Relaxed surfaces of SnSb2 (Cmmm)

Miller indices refer to the conventional cell with roughly a = 13.0 Å, b = 4.3 Å, c = 3.1 Å. A slab's termination, or an adsorbate's site, needn't be the most stable one. Unless it was free, the lattice is the bulk crystal's, which may come from another functional.

A (310) slab (10 Sb and 5 Sn atoms), relaxed in r2SCAN+rVV10:
15
Lattice="3.0443 0 0 0 9.2003 0 0 0 26.5544" pbc="T T F"
Sb 0 0.028 7.245
Sb 0 3.061 7.24
Sn 0 6.17 7.186
Sn 0 0.023 10.194
Sb 0 3.107 10.166
Sb 0 6.171 10.153
Sb 0 -0.001 13.284
Sn 0 3.062 13.277
Sb 0 6.125 13.271
Sb 0 3.017 16.388
Sn 0 6.102 16.36
Sb 0 9.154 16.402
Sb 0 3.064 19.314
Sb 0 6.097 19.309
Sn 0 9.155 19.369

A (001) slab (10 Sb and 5 Sn atoms), relaxed in r2SCAN+rVV10:
15
Lattice="4.3339 0 0 2.1669 6.5105 0 0 0 26.4572" pbc="T T F"
Sb 2.167 2.154 7.157
Sb 4.334 4.356 7.157
Sn 0 0 7.315
Sb 2.167 2.161 10.102
Sb 4.334 4.349 10.102
Sn 0 0 10.217
Sn 0 0 13.229
Sb 2.167 2.194 13.229
Sb 4.334 4.316 13.229
Sn 0 0 16.24
Sb 2.167 2.161 16.356
Sb 4.334 4.349 16.356
Sn 0 0 19.142
Sb 2.167 2.154 19.3
Sb 4.334 4.356 19.3

A (110) slab (16 Sb and 8 Sn atoms), relaxed in r2SCAN+rVV10:
24
Lattice="3.0443 0 0 0 13.7232 0 0 0 30.7283" pbc="T T F"
Sn 0 0.04 7.234
Sb 0 2.718 8.439
Sb 0 9.654 8.532
Sb 0 12.238 9.756
Sb 0 5.493 9.948
Sn 0 8.283 11.109
Sn 0 1.436 11.151
Sb 0 4.129 12.507
Sb 0 10.975 12.744
Sb 0 13.684 13.921
Sb 0 6.885 14.093
Sn 0 2.727 15.361
Sn 0 9.609 15.368
Sb 0 5.452 16.635
Sb 0 12.375 16.807
Sb 0 1.361 17.985
Sb 0 8.208 18.222
Sn 0 4.053 19.62
Sn 0 10.9 19.577
Sb 0 6.843 20.78
Sb 0 0.098 20.972
Sb 0 2.683 22.196
Sb 0 9.618 22.289
Sn 0 12.296 23.495

A (100) slab (4 Sb and 2 Sn atoms), relaxed in r2SCAN+rVV10:
6
Lattice="3.0443 0 0 0 4.3339 0 0 0 25.1205" pbc="T T F"
Sb 0 0 7.23
Sn 0 2.167 9.149
Sb 0 0 11.558
Sb 0 2.167 13.563
Sn 0 0 15.971
Sb 0 2.167 17.89

A (510) slab (28 Sb and 14 Sn atoms), relaxed in r2SCAN+rVV10:
42
Lattice="3.0443 0 0 0 25.2805 0 0 0 29.9053" pbc="T T F"
Sn 0 25.176 7.203
Sb 0 9.575 8.01
Sb 0 22.312 7.973
Sb 0 6.757 8.621
Sb 0 19.291 8.766
Sn 0 3.712 9.436
Sn 0 16.37 9.392
Sb 0 0.768 10.005
Sb 0 13.322 10.208
Sb 0 10.37 10.792
Sb 0 23.032 10.841
Sn 0 7.337 11.56
Sn 0 20.071 11.598
Sb 0 4.398 12.309
Sb 0 17.043 12.296
Sb 0 14.066 13.026
Sb 0 1.414 13.157
Sn 0 23.751 13.831
Sn 0 11.091 13.913
Sb 0 8.142 14.522
Sb 0 20.791 14.625
Sb 0 17.853 15.281
Sb 0 5.221 15.383
Sn 0 2.272 15.992
Sn 0 14.893 16.074
Sb 0 11.949 16.749
Sb 0 24.578 16.88
Sb 0 8.965 17.596
Sb 0 21.601 17.609
Sn 0 6.027 18.345
Sn 0 18.573 18.307
Sb 0 2.993 19.113
Sb 0 15.612 19.064
Sb 0 0.041 19.697
Sb 0 12.596 19.9
Sn 0 9.651 20.47
Sn 0 22.274 20.513
Sb 0 19.353 21.14
Sb 0 6.607 21.284
Sb 0 3.789 21.895
Sb 0 16.332 21.932
Sn 0 13.468 22.703

A (210) slab (18 Sb and 9 Sn atoms), relaxed in r2SCAN+rVV10 with the first 11 atoms held:
27
Lattice="3.0443 0 0 0 15.642 0 0 0 29.9103" pbc="T T F"
Sb 0 8.42 11.947
Sn 0 11.423 12.551
Sb 0 14.426 13.156
Sb 0 1.8 13.751
Sn 0 4.803 14.355
Sb 0 7.806 14.959
Sb 0 10.822 15.555
Sn 0 13.825 16.159
Sb 0 1.186 16.763
Sb 0 4.202 17.359
Sn 0 7.205 17.963
Sn 0 -0.001 7.171
Sb 0 2.887 7.777
Sb 0 5.951 8.432
Sn 0 8.943 9.025
Sb 0 11.97 9.631
Sb 0 14.935 10.051
Sn 0 2.356 10.683
Sb 0 5.366 11.295
Sb 0 10.239 18.622
Sb 0 13.243 19.198
Sn 0 0.641 19.887
Sb 0 3.671 20.254
Sb 0 6.688 20.864
Sn 0 9.611 21.53
Sb 0 12.825 22.118
Sb 0 15.61 22.771
